Relaxed structures from a DFT study of these cases:
- a Ga dangling bond (backed by three N) with added F near the interface of SiO2 on the polar faces of GaN
- a Ga dangling bond (backed by three N) near the interface of SiO2 on the polar faces of GaN

They can include metastable forms and reference structures, such as a clean host or a free molecule. Learned potentials proposed many of the starting structures, and made any amorphous part.

A periodic cell (FGa79H6N75O73Si33, charge +3, net moment 2 μB), relaxed in r2SCAN:
267
Lattice="11.4786 0 0 -0.4415 11.4701 0 0.483 -0.349 25.1699" pbc="T T T"
N 2.302 8.858 0.43
N 8.46 7.172 0.484
N 4.54 11.097 0.504
N 5.408 8.033 0.645
N 9.374 4.18 0.716
N 6.231 4.908 0.746
N 3.207 5.748 0.707
N 0.109 6.487 0.688
Ga 6.817 0.085 0.811
N 1.876 0.472 0.83
N 0.994 3.475 0.835
N 10.729 9.551 0.801
N 7.819 10.26 0.755
N 10.3 1.169 0.878
N 7.177 1.971 0.896
N 4.08 2.733 0.959
Ga 1.863 7.077 1.232
Ga 10.247 7.73 1.221
Ga 4.068 9.358 1.185
Ga 3.704 0.885 1.292
Ga 11.12 4.756 1.332
Ga 8.004 5.429 1.252
Ga 4.973 6.235 1.346
Ga 7.209 8.509 1.276
Ga 1.036 10.098 1.292
Ga 8.987 2.424 1.39
Ga 2.735 4.018 1.42
Ga 0.55 1.709 1.463
Ga 5.827 3.229 1.5
Ga 9.479 10.867 1.455
N 6.632 11.246 2.915
N 1.884 7.062 3.233
N 10.247 7.774 3.232
N 4.086 9.363 3.221
N 3.587 0.942 3.312
N 11.141 4.741 3.305
N 8.043 5.471 3.26
N 4.945 6.323 3.3
N 7.202 8.444 3.252
N 1.034 10.081 3.27
N 0.531 1.701 3.4
N 8.952 2.449 3.4
N 2.732 4.006 3.364
N 9.484 10.824 3.395
N 5.78 3.325 3.451
N 6.424 0.503 3.728
Ga 7.189 2.23 3.903
Ga 9.398 4.276 3.949
Ga 3.189 5.796 3.944
Ga 0.12 6.534 3.892
Ga 8.532 7.21 3.935
Ga 5.4 8.093 3.923
Ga 2.331 8.809 3.923
Ga 10.793 9.513 3.945
Ga 1.834 0.399 3.955
Ga 10.276 1.15 4.016
Ga 4.013 2.71 3.998
Ga 0.972 3.488 3.987
Ga 6.274 5.116 3.975
Ga 7.833 10.095 3.959
Ga 4.257 11.081 4.059
N 1.871 0.388 5.919
N 0.962 3.465 5.925
N 9.353 4.266 5.906
N 6.285 5.049 5.931
N 3.21 5.775 5.898
N 0.111 6.536 5.87
N 8.499 7.271 5.901
N 5.407 8.085 5.901
N 2.32 8.834 5.891
N 10.732 9.562 5.901
N 7.63 10.314 5.882
N 10.264 1.155 5.962
F 7.169 2.025 5.967
N 4.042 2.699 5.955
N 4.46 11.089 5.982
Ga 1.88 7.048 6.526
Ga 3.59 0.918 6.631
Ga 0.601 1.675 6.596
Ga 9.172 2.539 6.636
Ga 2.686 4.026 6.584
Ga 11.155 4.772 6.552
Ga 8.04 5.525 6.634
Ga 4.94 6.33 6.605
Ga 10.263 7.798 6.562
Ga 7.179 8.504 6.601
Ga 4.047 9.275 6.631
Ga 0.994 10.086 6.608
Ga 9.415 10.811 6.581
Ga 6.221 11.334 6.632
Ga 5.626 3.444 6.672
N 1.91 7.052 8.445
N 6.74 0.137 8.505
N 0.583 1.671 8.537
N 8.897 2.454 8.477
N 5.812 3.239 8.527
N 2.691 4.016 8.514
N 11.116 4.716 8.483
N 10.244 7.802 8.503
N 7.177 8.561 8.546
N 9.415 10.808 8.507
N 3.612 0.913 8.551
N 8.011 5.512 8.575
N 4.969 6.281 8.555
N 4.105 9.318 8.575
N 0.998 10.098 8.576
Ga 0.142 6.527 9.035
Ga 10.26 1.157 9.068
Ga 3.999 2.733 9.134
Ga 7.137 1.949 9.15
Ga 0.946 3.462 9.237
Ga 9.356 4.243 9.183
Ga 3.188 5.782 9.219
Ga 8.501 7.291 9.24
Ga 2.309 8.796 9.195
Ga 7.671 10.332 9.216
Ga 4.501 11.132 9.187
Ga 1.876 0.398 9.296
Ga 6.248 5.011 9.304
Ga 5.439 8.036 9.262
Ga 10.735 9.536 9.257
N 10.213 1.186 10.922
N 0.21 6.525 10.887
N 3.968 2.77 10.994
N 7.105 1.956 11.078
N 9.339 4.208 11.095
N 3.208 5.771 11.13
N 2.358 8.804 11.127
N 7.723 10.37 11.137
N 4.519 11.156 11.141
N 0.877 3.43 11.239
N 8.493 7.275 11.196
N 1.914 0.417 11.32
N 6.203 4.958 11.279
N 5.468 8.059 11.257
N 10.773 9.49 11.28
Ga 11.092 4.85 11.65
Ga 4.109 9.345 11.558
Ga 6.787 0.165 11.746
Ga 8.902 2.42 11.7
Ga 10.335 7.589 11.726
Ga 9.522 10.911 11.732
Ga 3.738 1.06 11.814
Ga 0.409 1.571 11.778
Ga 5.706 3.123 11.779
Ga 2.694 4.01 11.843
Ga 8.003 5.459 11.814
Ga 1.874 7.003 11.831
Ga 7.256 8.618 11.932
Ga 4.896 6.269 12.002
Ga 1.08 10.042 11.967
O 10.605 6.064 13.067
O 10.967 0.361 13.203
O 4.894 2.037 13.226
H 1.645 6.931 13.334
O 8.908 1.977 13.448
H 2.703 3.942 13.361
O 6.639 -0.187 13.47
O 8.176 5.306 13.588
O 7.416 8.931 13.71
O 1.484 9.797 13.693
O 4.821 6.361 13.809
Si 9.818 0.943 14.29
Si 9.598 5.586 14.279
Si 7.082 10.348 14.444
O 8.517 11.111 14.745
Si 4.976 2.436 14.845
O 6.08 3.644 14.872
O 10.157 4.244 14.948
O 3.192 8.09 14.87
Si 2.416 9.508 14.97
O 3.576 10.656 14.97
Si 3.946 6.681 15.141
O 3.519 2.925 15.329
O 2.828 5.498 15.331
O 9.642 6.839 15.294
O 10.584 1.695 15.485
O 0.994 3.514 15.691
O 5.458 1.21 15.761
O 6.119 10.247 15.75
Si 2.505 4.034 15.947
Si 10.907 3.222 15.956
O 7.399 5.846 16.042
Si 4.754 11.093 16.009
Si 6.796 4.321 16.174
O 1.579 9.562 16.331
O 4.803 6.809 16.543
Si 8.538 6.959 16.462
O 7.914 3.292 16.715
O 8.214 8.54 16.663
O 10.537 9.881 16.866
O 5.63 4.458 17.295
O 10.359 3.376 17.484
O 2.653 4.108 17.529
Si 0.527 9.611 17.53
Si 9.057 9.659 17.5
O 4.233 10.83 17.513
O 8.151 10.985 17.695
Si 5.288 5.951 17.859
O 9.14 6.483 17.885
Si 8.83 3.209 18.063
O 0.564 8.197 18.34
O 0.942 10.823 18.545
O 6.621 6.446 18.686
O 8.6 1.826 18.85
Si 2.774 4.879 18.924
O 4.084 5.838 18.923
Si 4.904 -0.164 19.044
Si 8.042 0.32 19.008
O 9.412 9.194 19.02
O 8.359 4.369 19.102
Si 8.148 5.977 19.067
O 6.451 0.269 19.159
O 1.485 5.814 19.2
O 4.027 1.17 19.339
Si 1.026 7.304 19.609
O 2.929 3.681 19.978
O 4.057 10.048 20.022
Si 1.218 -0.115 20.072
O 1.661 1.425 20.312
Si 3.138 2.126 20.307
O 2.29 8.039 20.311
Si 9.467 10.102 20.366
O 8.177 11.072 20.36
O 8.607 6.625 20.471
O 10.723 11.108 20.508
O 11.265 7.114 20.66
Si 2.89 9.397 20.942
O 1.71 10.491 21.074
Si 9.801 7.355 21.279
O 9.523 8.941 21.485
O 3.946 2.247 21.713
O 5.417 0.118 22.229
O 3.282 9.015 22.505
Si 4.854 1.512 22.793
O 9.715 6.701 22.806
O 5.798 8.88 23.266
O 4.902 4.463 23.504
O 1.139 7.639 23.485
O 6.059 2.257 23.613
O 11.094 4.522 23.563
O 2.309 5.022 23.558
O 6.957 6.486 23.643
Ga 5.49 10.587 23.59
O 1.118 1.206 23.73
O 9.704 2.203 23.67
O 8.387 4.465 23.669
O 8.315 8.538 23.744
O 9.881 10.659 23.695
O 4.258 6.909 23.786
Si 2.28 8.713 23.759
O 3.732 0.959 23.926
Ga 6.601 4.056 23.932
Ga 0.747 5.895 23.871
Si 8.54 6.943 23.888
O 1.578 10.188 23.888
Ga 10.849 0.88 24.039
Si 5.737 7.522 24.03
O 7.26 11.106 23.961
Si 9.795 3.754 24.052
Si 3.755 5.38 24.067
Si 2.305 0.27 24.225
Si 8.489 10.054 24.157
H 7.637 1.77 25.045
H 1.489 3.084 24.979
H 11.18 9.308 24.951
H 4.663 2.426 25.113

A periodic cell (FGa79H6N75O73Si33, charge +3, net moment 2 μB), relaxed in r2SCAN:
267
Lattice="11.4786 0 0 -0.4415 11.4701 0 0.483 -0.349 25.1699" pbc="T T T"
N 2.288 8.871 0.427
N 8.453 7.214 0.502
N 4.533 11.106 0.481
N 5.407 8.053 0.64
Ga 6.776 0.242 0.744
N 7.232 2.101 0.737
N 9.403 4.232 0.686
N 6.235 4.949 0.722
N 3.213 5.756 0.704
N 0.11 6.512 0.68
N 1.892 0.48 0.836
N 1.007 3.486 0.835
N 10.695 9.581 0.82
N 7.74 10.356 0.813
N 10.322 1.182 0.881
N 4.093 2.729 0.948
Ga 8.011 5.453 1.239
Ga 1.865 7.082 1.229
Ga 10.245 7.748 1.23
Ga 4.06 9.364 1.174
Ga 3.722 0.879 1.302
Ga 9.029 2.471 1.342
Ga 11.142 4.778 1.328
Ga 4.977 6.254 1.34
Ga 7.19 8.563 1.292
Ga 1.019 10.109 1.292
Ga 5.845 3.257 1.438
Ga 2.754 4.02 1.415
Ga 0.57 1.717 1.469
Ga 9.44 10.899 1.481
N 6.818 0.607 2.827
N 1.88 7.03 3.23
N 10.247 7.777 3.24
N 4.036 9.272 3.2
N 3.679 0.882 3.322
N 11.172 4.743 3.301
N 8.057 5.471 3.252
N 4.957 6.29 3.297
N 7.194 8.458 3.265
N 1.015 10.075 3.272
N 0.575 1.68 3.404
N 9.045 2.491 3.359
N 5.815 3.295 3.412
N 2.763 3.973 3.359
N 9.409 10.835 3.42
Ga 7.27 2.228 3.741
N 6.203 11.149 3.67
Ga 9.43 4.297 3.945
Ga 3.198 5.771 3.938
Ga 0.122 6.532 3.897
Ga 8.527 7.214 3.931
Ga 5.395 8.058 3.92
Ga 2.297 8.775 3.92
Ga 10.761 9.529 3.947
Ga 1.885 0.38 3.955
Ga 10.305 1.149 4.013
Ga 4.057 2.673 3.984
Ga 0.997 3.476 3.983
Ga 6.292 5.087 3.964
Ga 7.784 10.089 4.065
Ga 4.298 10.958 4.056
F 7.188 1.858 5.797
N 1.893 0.368 5.918
N 4.059 2.675 5.942
N 0.977 3.449 5.921
N 9.364 4.245 5.901
N 6.3 5.019 5.92
N 3.22 5.754 5.894
N 0.118 6.52 5.875
N 8.508 7.248 5.903
N 5.419 8.06 5.903
N 2.329 8.813 5.89
N 10.744 9.548 5.905
N 10.286 1.134 5.96
N 7.671 10.262 5.983
N 4.486 11.065 5.98
Ga 1.89 7.028 6.527
Ga 3.615 0.891 6.623
Ga 0.621 1.658 6.592
Ga 9.18 2.511 6.615
Ga 2.702 4.005 6.577
Ga 11.168 4.752 6.552
Ga 8.053 5.502 6.63
Ga 4.951 6.304 6.601
Ga 10.27 7.783 6.563
Ga 7.19 8.464 6.633
Ga 4.06 9.251 6.635
Ga 1.008 10.067 6.607
Ga 9.443 10.794 6.611
Ga 6.244 11.314 6.646
Ga 5.64 3.416 6.656
N 1.921 7.032 8.446
N 6.75 0.117 8.518
N 3.626 0.89 8.545
N 0.596 1.653 8.534
N 8.902 2.431 8.46
N 5.829 3.213 8.511
N 2.705 3.994 8.507
N 11.128 4.696 8.482
N 10.253 7.784 8.506
N 9.435 10.791 8.532
N 8.022 5.491 8.572
N 4.98 6.258 8.552
N 7.185 8.532 8.572
N 4.116 9.295 8.578
N 1.01 10.078 8.576
Ga 0.151 6.508 9.035
Ga 10.273 1.143 9.07
Ga 4.013 2.709 9.125
Ga 7.148 1.926 9.152
Ga 0.96 3.443 9.234
Ga 9.366 4.22 9.176
Ga 3.199 5.76 9.217
Ga 2.32 8.775 9.197
Ga 7.684 10.309 9.223
Ga 4.512 11.11 9.191
Ga 1.889 0.379 9.293
Ga 6.26 4.988 9.298
Ga 8.514 7.267 9.25
Ga 5.446 8.01 9.272
Ga 10.75 9.516 9.267
N 10.221 1.174 10.924
N 0.218 6.508 10.888
N 3.98 2.751 10.986
N 7.114 1.94 11.078
N 9.347 4.19 11.09
N 3.217 5.752 11.127
N 2.367 8.786 11.13
N 7.733 10.353 11.145
N 4.527 11.138 11.145
N 0.888 3.414 11.237
N 8.503 7.256 11.204
N 1.922 0.4 11.319
N 6.211 4.939 11.275
N 5.474 8.04 11.263
N 10.782 9.472 11.286
Ga 11.1 4.833 11.648
Ga 4.117 9.327 11.564
Ga 6.796 0.148 11.747
Ga 8.91 2.404 11.703
Ga 10.345 7.572 11.732
Ga 9.531 10.897 11.734
Ga 3.747 1.043 11.813
Ga 0.418 1.556 11.778
Ga 5.714 3.106 11.778
Ga 2.705 3.991 11.838
Ga 8.011 5.439 11.813
Ga 1.884 6.985 11.83
Ga 7.264 8.6 11.938
Ga 4.903 6.251 12.004
Ga 1.088 10.025 11.968
O 10.611 6.046 13.068
O 10.972 0.348 13.206
O 4.895 2.031 13.228
H 1.656 6.913 13.333
H 2.72 3.916 13.356
O 8.912 1.964 13.45
O 6.201 11.274 13.472
O 8.18 5.287 13.587
O 7.412 8.917 13.717
O 1.48 9.784 13.697
O 4.823 6.356 13.809
Si 9.821 0.929 14.292
Si 9.6 5.572 14.28
Si 7.081 10.337 14.447
O 8.518 11.097 14.747
Si 4.976 2.431 14.847
O 6.077 3.64 14.874
O 3.19 8.084 14.875
O 10.159 4.232 14.951
Si 2.413 9.501 14.973
O 3.574 10.65 14.967
Si 3.945 6.673 15.139
O 3.521 2.919 15.338
O 2.825 5.49 15.318
O 9.64 6.828 15.291
O 10.584 1.682 15.489
O 0.995 3.499 15.687
O 5.459 1.203 15.76
O 6.115 10.239 15.752
Si 2.502 4.03 15.945
Si 10.909 3.209 15.957
O 7.392 5.848 16.041
Si 4.75 11.087 16.007
Si 6.793 4.321 16.175
O 1.575 9.563 16.335
O 4.797 6.8 16.544
Si 8.535 6.956 16.459
O 7.917 3.298 16.713
O 8.212 8.537 16.658
O 10.53 9.881 16.867
O 5.628 4.454 17.299
O 10.362 3.368 17.485
O 2.639 4.127 17.525
Si 0.521 9.614 17.532
Si 9.05 9.658 17.499
O 4.222 10.827 17.509
O 8.14 10.984 17.692
Si 5.285 5.947 17.863
O 9.135 6.484 17.885
Si 8.831 3.21 18.062
O 0.56 8.205 18.348
O 0.929 10.83 18.545
O 6.618 6.442 18.69
O 8.593 1.826 18.845
Si 2.762 4.89 18.925
O 4.078 5.84 18.925
Si 4.89 -0.157 19.038
Si 8.028 0.324 19
O 9.4 9.197 19.022
O 6.436 0.281 19.147
O 8.363 4.37 19.104
Si 8.146 5.977 19.07
O 1.476 5.826 19.212
O 4.006 1.175 19.327
Si 1.017 7.317 19.622
O 2.909 3.686 19.971
O 4.044 10.058 20.019
Si 1.2 -0.11 20.071
O 1.64 1.431 20.304
Si 3.118 2.131 20.297
O 2.282 8.049 20.326
Si 9.446 10.108 20.366
O 8.157 11.079 20.354
O 8.605 6.623 20.475
O 10.707 11.108 20.511
O 11.253 7.138 20.672
Si 2.88 9.412 20.947
O 1.696 10.502 21.075
Si 9.786 7.371 21.286
O 9.487 8.953 21.492
O 3.925 2.252 21.702
O 5.411 0.129 22.203
O 3.279 9.046 22.515
Si 4.848 1.522 22.77
O 9.7 6.743 22.823
O 5.809 8.887 23.241
O 4.905 4.496 23.48
O 11.095 4.562 23.51
O 1.132 7.66 23.47
O 6.048 2.283 23.576
O 8.386 4.454 23.642
O 2.311 5.043 23.559
O 6.972 6.515 23.643
Ga 5.465 10.585 23.563
O 1.137 1.226 23.733
O 9.747 2.227 23.659
O 9.863 10.682 23.736
O 4.259 6.931 23.791
O 8.309 8.588 23.808
Si 2.27 8.732 23.763
O 7.675 -0.328 23.928
O 3.742 0.962 23.914
Ga 6.6 4.079 23.902
Ga 0.748 5.919 23.861
Si 8.539 6.996 23.912
O 1.562 10.203 23.896
Ga 10.873 0.894 24.043
Si 9.811 3.784 24.022
Si 5.741 7.539 24.026
Si 3.758 5.399 24.063
Si 2.317 0.281 24.23
Si 8.456 10.11 24.196
H 7.75 1.935 24.898
H 1.502 3.088 24.979
H 11.138 9.344 24.971
H 4.651 2.403 25.099

A periodic cell (FGa79H6N75O73Si33, charge +3, net moment 2 μB), relaxed in r2SCAN:
267
Lattice="11.4786 0 0 -0.4415 11.4701 0 0.483 -0.349 25.1699" pbc="T T T"
N 2.29 8.872 0.427
N 8.455 7.214 0.503
N 4.535 11.107 0.482
N 5.409 8.054 0.641
Ga 6.778 0.243 0.746
N 7.234 2.102 0.738
N 9.405 4.232 0.686
N 6.237 4.95 0.723
N 3.215 5.756 0.704
N 0.112 6.513 0.68
N 1.894 0.481 0.836
N 1.009 3.486 0.836
N 10.698 9.582 0.821
N 7.742 10.357 0.814
N 10.324 1.183 0.881
N 4.095 2.73 0.948
Ga 8.013 5.454 1.24
Ga 1.868 7.083 1.229
Ga 10.247 7.749 1.23
Ga 4.062 9.365 1.175
Ga 3.724 0.879 1.303
Ga 9.031 2.472 1.343
Ga 11.144 4.779 1.328
Ga 4.979 6.255 1.341
Ga 7.192 8.564 1.292
Ga 1.021 10.11 1.292
Ga 5.847 3.258 1.439
Ga 2.756 4.02 1.415
Ga 0.572 1.718 1.47
Ga 9.442 10.899 1.482
N 6.819 0.608 2.828
N 1.882 7.031 3.231
N 10.249 7.778 3.24
N 4.038 9.273 3.2
N 3.681 0.883 3.322
N 11.174 4.744 3.301
N 8.059 5.472 3.252
N 4.959 6.291 3.297
N 7.196 8.458 3.266
N 1.017 10.076 3.272
N 0.577 1.681 3.405
N 9.047 2.492 3.36
N 5.816 3.296 3.412
N 2.765 3.974 3.36
N 9.411 10.836 3.42
Ga 7.272 2.229 3.742
N 6.205 11.15 3.67
Ga 9.432 4.298 3.945
Ga 3.2 5.772 3.938
Ga 0.124 6.533 3.897
Ga 8.53 7.215 3.932
Ga 5.397 8.059 3.92
Ga 2.299 8.776 3.92
Ga 10.763 9.53 3.947
Ga 1.887 0.381 3.956
Ga 10.306 1.15 4.014
Ga 4.059 2.674 3.984
Ga 0.999 3.477 3.983
Ga 6.294 5.088 3.964
Ga 7.786 10.09 4.065
Ga 4.299 10.959 4.056
F 7.189 1.86 5.798
N 1.895 0.369 5.918
N 4.061 2.676 5.943
N 0.979 3.45 5.921
N 9.366 4.246 5.901
N 6.302 5.02 5.921
N 3.222 5.755 5.894
N 0.12 6.521 5.875
N 8.51 7.249 5.903
N 5.421 8.061 5.903
N 2.331 8.814 5.891
N 10.746 9.549 5.905
N 10.288 1.135 5.961
N 7.672 10.263 5.984
N 4.488 11.066 5.98
Ga 1.892 7.029 6.527
Ga 3.617 0.892 6.623
Ga 0.623 1.659 6.592
Ga 9.182 2.512 6.616
Ga 2.704 4.006 6.577
Ga 11.17 4.753 6.553
Ga 8.055 5.503 6.63
Ga 4.953 6.305 6.601
Ga 10.272 7.784 6.563
Ga 7.191 8.466 6.634
Ga 4.062 9.252 6.635
Ga 1.01 10.068 6.607
Ga 9.445 10.795 6.611
Ga 6.246 11.315 6.646
Ga 5.642 3.417 6.656
N 1.923 7.033 8.447
N 6.752 0.118 8.518
N 3.628 0.891 8.546
N 0.598 1.654 8.534
N 8.904 2.432 8.46
N 5.831 3.214 8.511
N 2.707 3.995 8.508
N 11.13 4.697 8.482
N 10.255 7.786 8.506
N 9.436 10.793 8.532
N 8.024 5.492 8.573
N 4.982 6.259 8.553
N 7.187 8.533 8.572
N 4.118 9.296 8.578
N 1.012 10.079 8.577
Ga 0.153 6.509 9.035
Ga 10.275 1.144 9.07
Ga 4.015 2.71 9.126
Ga 7.15 1.927 9.152
Ga 0.962 3.444 9.234
Ga 9.368 4.221 9.176
Ga 3.201 5.761 9.217
Ga 2.322 8.777 9.197
Ga 7.686 10.311 9.223
Ga 4.514 11.111 9.191
Ga 1.891 0.38 9.293
Ga 6.262 4.989 9.298
Ga 8.516 7.269 9.25
Ga 5.448 8.012 9.272
Ga 10.752 9.517 9.267
N 10.223 1.176 10.924
N 0.22 6.509 10.888
N 3.982 2.752 10.986
N 7.116 1.941 11.079
N 9.349 4.192 11.09
N 3.219 5.753 11.128
N 2.369 8.787 11.13
N 7.735 10.354 11.145
N 4.529 11.139 11.145
N 0.89 3.415 11.237
N 8.505 7.257 11.204
N 1.924 0.402 11.319
N 6.213 4.941 11.275
N 5.476 8.041 11.263
N 10.784 9.473 11.286
Ga 11.102 4.834 11.648
Ga 4.119 9.329 11.564
Ga 6.798 0.149 11.747
Ga 8.912 2.406 11.703
Ga 10.347 7.573 11.732
Ga 9.533 10.898 11.734
Ga 3.749 1.044 11.813
Ga 0.42 1.557 11.778
Ga 5.716 3.107 11.778
Ga 2.707 3.992 11.838
Ga 8.013 5.441 11.813
Ga 1.885 6.986 11.83
Ga 7.266 8.601 11.938
Ga 4.905 6.252 12.004
Ga 1.09 10.026 11.968
O 10.613 6.047 13.068
O 10.973 0.349 13.206
O 4.897 2.032 13.228
H 1.656 6.915 13.333
H 2.722 3.917 13.357
O 8.914 1.965 13.451
O 6.203 11.275 13.472
O 8.182 5.288 13.588
O 7.414 8.918 13.717
O 1.482 9.786 13.697
O 4.824 6.358 13.809
Si 9.823 0.93 14.293
Si 9.603 5.573 14.281
Si 7.083 10.338 14.447
O 8.52 11.098 14.747
Si 4.978 2.432 14.847
O 6.079 3.642 14.874
O 3.189 8.084 14.877
O 10.161 4.233 14.951
Si 2.415 9.502 14.973
O 3.576 10.65 14.967
Si 3.946 6.674 15.139
O 3.523 2.919 15.339
O 2.827 5.49 15.319
O 9.642 6.829 15.291
O 10.586 1.683 15.49
O 0.997 3.5 15.688
O 5.462 1.204 15.76
O 6.118 10.239 15.752
Si 2.504 4.03 15.946
Si 10.911 3.21 15.958
O 7.394 5.849 16.041
Si 4.753 11.088 16.007
Si 6.795 4.323 16.175
O 1.577 9.566 16.335
O 4.799 6.802 16.544
Si 8.537 6.957 16.459
O 7.918 3.299 16.713
O 8.215 8.539 16.658
O 10.532 9.883 16.868
O 5.63 4.456 17.299
O 10.364 3.37 17.485
O 2.64 4.127 17.527
Si 0.523 9.617 17.533
Si 9.051 9.66 17.5
O 4.224 10.829 17.509
O 8.141 10.985 17.692
Si 5.286 5.949 17.863
O 9.137 6.486 17.885
Si 8.832 3.211 18.062
O 0.562 8.207 18.348
O 0.93 10.831 18.546
O 6.619 6.444 18.69
O 8.595 1.828 18.845
Si 2.764 4.891 18.926
O 4.08 5.842 18.925
Si 4.892 -0.155 19.038
Si 8.03 0.325 19
O 9.402 9.199 19.022
O 6.438 0.283 19.147
O 8.364 4.371 19.104
Si 8.148 5.979 19.07
O 1.479 5.828 19.213
O 4.008 1.177 19.327
Si 1.018 7.319 19.622
O 2.911 3.688 19.973
O 4.046 10.06 20.02
Si 1.202 -0.107 20.072
O 1.641 1.434 20.305
Si 3.12 2.133 20.298
O 2.283 8.051 20.328
Si 9.448 10.11 20.367
O 8.159 11.081 20.354
O 8.606 6.625 20.476
O 10.709 11.11 20.512
O 11.254 7.14 20.671
Si 2.882 9.414 20.948
O 1.699 10.505 21.076
Si 9.787 7.372 21.287
O 9.488 8.955 21.492
O 3.927 2.253 21.702
O 5.415 0.13 22.204
O 3.281 9.048 22.516
Si 4.851 1.523 22.771
O 9.702 6.744 22.823
O 5.811 8.887 23.242
O 4.908 4.497 23.48
O 11.097 4.563 23.51
O 1.135 7.661 23.47
O 6.049 2.284 23.577
O 8.388 4.455 23.642
O 2.313 5.044 23.559
O 6.974 6.516 23.644
Ga 5.466 10.586 23.564
O 1.14 1.226 23.733
O 9.749 2.228 23.659
O 9.864 10.683 23.737
O 4.261 6.932 23.792
O 8.312 8.589 23.809
Si 2.272 8.732 23.764
O 7.677 -0.327 23.929
O 3.744 0.962 23.914
Ga 6.603 4.081 23.903
Ga 0.75 5.919 23.862
Si 8.541 6.997 23.913
O 1.563 10.204 23.897
Ga 10.875 0.895 24.044
Si 9.813 3.785 24.022
Si 5.744 7.54 24.027
Si 3.761 5.401 24.064
Si 2.319 0.282 24.23
Si 8.458 10.111 24.198
H 7.752 1.936 24.899
H 1.504 3.089 24.98
H 11.14 9.346 24.972
H 4.653 2.404 25.099
